Relaxed structures: Y3ScO6

In Y3ScO6, one Y atom in 12 was replaced by Ag or In. All runs used one cell of 40 atoms, in which the atoms and the lattice relaxed.

Ag substituting for Y in Y3ScO6 (R-3), 1 in 12, relaxed in HSE06:
40
Lattice="0.0047 -5.4015 -7.3614 4.658 -2.7682 7.4089 -4.6303 -2.7469 7.399" pbc="T T T"
O -1.054 -6.54 -3.139
O -0.709 -3.641 -2.856
O 1.896 -5.663 -2.793
Sc -0.014 -5.397 -1.862
O 0.475 -7.294 -0.836
O 1.156 -3.936 -0.766
O -1.799 -5.158 -0.742
Sc -4.579 -8.115 0.042
O 3.019 -7.939 1.253
O 0.616 -1.525 1.278
Y 0.771 -7.712 1.394
O -3.654 -6.891 1.419
Y -2.297 -5.111 1.431
Y 1.438 -3.613 1.403
Y -1.426 -1.82 2.235
Y -2.362 -8.54 2.382
O -1.008 -6.734 2.434
Y 3.776 -6.033 2.365
O 1.576 -5.705 2.361
O -0.593 -3.938 2.382
Sc 0.032 -5.47 3.671
O 0.655 -6.954 5.049
Y 1.552 -9.049 5.105
O -1.532 -5.175 5.091
Y -3.753 -4.881 5.137
O 0.957 -4.174 5.139
Y 2.356 -2.398 5.154
Ag -0.784 -3.47 5.845
O -0.509 -9.398 6.103
Y -1.335 -7.313 6.069
Y 2.314 -5.809 6.072
O 3.698 -4.01 6.07
O -2.836 -2.931 6.06
O -1.067 -7.026 8.241
O 1.807 -5.731 8.207
O -0.767 -3.854 8.396
Sc -0.009 -5.494 9.323
O 1.115 -4.015 10.329
O 0.76 -7.228 10.384
O -1.877 -5.34 10.415

Ag substituting for Y in Y3ScO6 (R-3), 1 in 12, relaxed in PBEsol:
40
Lattice="0.0051 -5.3842 -7.3224 4.6425 -2.7553 7.3664 -4.6217 -2.7375 7.3595" pbc="T T T"
O -1.046 -6.532 -3.117
O 1.893 -5.638 -2.777
O -0.713 -3.632 -2.841
Sc -0.014 -5.377 -1.848
O 0.484 -7.258 -0.827
O 1.15 -3.916 -0.765
O -1.797 -5.148 -0.736
Sc -4.569 -8.087 0.041
O 3.007 -7.907 1.241
O 0.613 -1.522 1.271
Y 0.766 -7.68 1.39
O -3.646 -6.868 1.416
Y -2.295 -5.093 1.428
Y 1.433 -3.601 1.396
Y -1.423 -1.815 2.216
Y 3.763 -6.01 2.347
O 1.569 -5.687 2.341
Y -2.363 -8.511 2.37
O -1.012 -6.713 2.424
O -0.595 -3.921 2.365
Sc 0.029 -5.444 3.651
O 0.653 -6.933 5.016
Y 1.545 -9.014 5.076
O -1.539 -5.17 5.056
Y -3.749 -4.867 5.113
O 0.969 -4.162 5.104
Y 2.347 -2.386 5.13
Ag -0.785 -3.454 5.822
Y -1.334 -7.281 6.029
Y 2.302 -5.786 6.034
O 3.682 -3.995 6.037
O -2.846 -2.919 6.035
O -0.508 -9.361 6.063
O -1.069 -7.005 8.196
O 1.795 -5.708 8.162
O -0.778 -3.837 8.335
Sc -0.015 -5.471 9.268
O 0.751 -7.202 10.325
O 1.107 -3.989 10.265
O -1.876 -5.318 10.356

Ag substituting for Y in Y3ScO6 (R-3), 1 in 12, relaxed in r2SCAN:
40
Lattice="0.0051 -5.4157 -7.3613 4.6703 -2.7715 7.4057 -4.6481 -2.7529 7.3982" pbc="T T T"
O -1.051 -6.578 -3.128
O -0.715 -3.657 -2.86
O 1.899 -5.67 -2.798
Sc -0.014 -5.412 -1.86
O 0.494 -7.294 -0.828
O 1.153 -3.944 -0.766
O -1.805 -5.178 -0.739
Sc -4.6 -8.135 0.042
O 3.026 -7.955 1.251
O 0.615 -1.529 1.277
Y 0.773 -7.725 1.398
O -3.668 -6.906 1.417
Y -2.307 -5.122 1.434
Y 1.441 -3.621 1.404
Y -1.432 -1.827 2.233
Y -2.375 -8.559 2.377
O -1.015 -6.75 2.437
Y 3.786 -6.043 2.359
O 1.579 -5.717 2.36
O -0.598 -3.945 2.381
Sc 0.029 -5.477 3.672
O 0.656 -6.972 5.042
Y 1.553 -9.069 5.107
O -1.546 -5.197 5.082
Y -3.769 -4.895 5.14
O 0.972 -4.184 5.124
Y 2.361 -2.4 5.154
Ag -0.789 -3.472 5.852
O -0.514 -9.417 6.099
Y -1.343 -7.325 6.06
Y 2.317 -5.82 6.064
O 3.705 -4.019 6.07
O -2.865 -2.937 6.067
O -1.071 -7.041 8.236
O 1.806 -5.737 8.202
O -0.776 -3.861 8.375
Sc -0.013 -5.502 9.314
O 1.111 -4.017 10.325
O 0.759 -7.238 10.381
O -1.881 -5.349 10.41

In substituting for Y in Y3ScO6 (R-3), 1 in 12, relaxed in HSE06:
40
Lattice="0.0083 -5.4192 -7.2816 4.6876 -2.7233 7.2865 -4.6999 -2.7208 7.2954" pbc="T T T"
O -1.1 -6.964 -2.858
O 1.842 -5.65 -2.877
O -0.718 -3.725 -2.873
Sc -0.001 -5.43 -1.81
O 0.699 -7.128 -0.754
O -1.839 -5.188 -0.768
O 1.122 -3.951 -0.772
Sc 0 -0.001 0.004
O 3.077 -7.921 1.321
O -3.697 -6.86 1.335
O 0.601 -1.517 1.317
Y 0.858 -7.602 1.396
Y -2.315 -5.1 1.389
Y 1.447 -3.593 1.382
Y -2.38 -8.482 2.251
O -1.007 -6.715 2.35
Y 3.824 -5.973 2.263
O 1.61 -5.646 2.349
O -0.609 -3.928 2.307
Y -1.449 -1.853 2.261
Sc -0.013 -5.402 3.658
O 0.614 -6.939 4.958
O -1.602 -5.173 4.998
Y -3.816 -4.885 5.047
O 0.958 -4.121 5.015
Y 2.357 -2.375 5.032
Y 1.456 -9.033 5.05
Y -1.434 -7.264 5.9
Y 2.303 -5.761 5.901
O 3.699 -3.996 5.95
In -0.871 -3.26 5.913
O -0.605 -9.355 5.977
O -3.036 -2.941 6.019
O -0.736 -3.749 8.008
O -1.115 -6.931 8.06
O 1.833 -5.667 8.057
Sc -0.006 -5.444 9.1
O 0.722 -7.142 10.174
O -1.846 -5.212 10.166
O 1.094 -3.956 10.163

In substituting for Y in Y3ScO6 (R-3), 1 in 12, relaxed in PBEsol:
40
Lattice="0.0075 -5.4027 -7.2446 4.6744 -2.7164 7.2509 -4.6861 -2.7144 7.2592" pbc="T T T"
O 1.841 -5.63 -2.86
O -0.72 -3.713 -2.857
O -1.095 -6.941 -2.848
Sc 0 -5.411 -1.8
O -1.836 -5.176 -0.765
O 1.117 -3.936 -0.769
O 0.706 -7.103 -0.747
Sc -0.001 -0.001 0.004
O 3.066 -7.897 1.317
O -3.684 -6.841 1.329
O 0.598 -1.515 1.309
Y 0.855 -7.58 1.397
Y -2.309 -5.085 1.386
Y 1.444 -3.584 1.379
Y -2.375 -8.46 2.239
Y 3.814 -5.956 2.248
Y -1.446 -1.847 2.244
O -1.007 -6.697 2.34
O 1.607 -5.632 2.339
O -0.606 -3.915 2.295
Sc -0.013 -5.387 3.639
O 0.612 -6.924 4.932
Y 1.452 -9.007 5.029
O -1.602 -5.164 4.971
Y -3.808 -4.875 5.025
O 0.964 -4.113 4.991
Y 2.353 -2.367 5.011
O -0.602 -9.326 5.948
Y -1.431 -7.245 5.868
Y 2.297 -5.747 5.87
O 3.686 -3.986 5.92
In -0.869 -3.249 5.881
O -3.033 -2.935 5.989
O -1.112 -6.916 8.022
O 1.829 -5.651 8.018
O -0.737 -3.742 7.978
Sc -0.006 -5.431 9.057
O 0.723 -7.125 10.123
O -1.843 -5.202 10.117
O 1.09 -3.943 10.112

In substituting for Y in Y3ScO6 (R-3), 1 in 12, relaxed in r2SCAN:
40
Lattice="0.0085 -5.4324 -7.2831 4.6998 -2.7309 7.2886 -4.7124 -2.7284 7.2977" pbc="T T T"
O -1.098 -6.987 -2.858
O 1.846 -5.66 -2.88
O -0.722 -3.739 -2.875
Sc 0 -5.444 -1.81
O 0.702 -7.143 -0.751
O -1.842 -5.205 -0.767
O 1.121 -3.961 -0.771
Sc 0 -0.001 0.003
O 3.084 -7.941 1.32
O -3.705 -6.877 1.333
O 0.602 -1.522 1.314
Y 0.859 -7.621 1.402
Y -2.321 -5.112 1.393
Y 1.452 -3.603 1.386
Y -2.386 -8.505 2.248
Y 3.836 -5.988 2.259
O -0.61 -3.937 2.309
Y -1.453 -1.858 2.259
O -1.011 -6.733 2.355
O 1.616 -5.661 2.354
Sc -0.013 -5.415 3.66
O 0.616 -6.959 4.956
O -1.607 -5.185 4.999
O 0.961 -4.131 5.017
Y 2.363 -2.381 5.037
Y 1.46 -9.057 5.057
Y -3.826 -4.899 5.052
Y -1.438 -7.282 5.898
Y 2.309 -5.777 5.899
In -0.873 -3.267 5.911
O -0.606 -9.378 5.982
O 3.707 -4.007 5.952
O -3.043 -2.95 6.026
O -0.74 -3.763 8.009
O -1.114 -6.95 8.06
O 1.836 -5.678 8.057
Sc -0.007 -5.458 9.102
O 0.727 -7.157 10.178
O -1.85 -5.23 10.171
O 1.092 -3.966 10.168
